Relaxed structures from a DFT study of the gas-phase ligand exchange WF6 + BCl3 → WClF5 + BCl2F

They can include metastable forms and fragments. Learned potentials proposed many of the starting structures.

An intermediate (1 B, 3 Cl, 6 F and 1 W atoms, singlet), relaxed in ωB97X-D3(BJ):
11
pbc="F F F"
W 1.172 0.093 0.171
F 2.941 0.573 0.234
F 0.619 1.826 0.214
F 1.618 -0.127 1.949
F -0.632 -0.049 -1.057
F 1.632 0.113 -1.607
F 1.089 -1.723 0.027
Cl -0.994 -0.211 1.448
B -1.899 -0.149 -0.301
Cl -2.839 1.347 -0.452
Cl -2.706 -1.692 -0.627
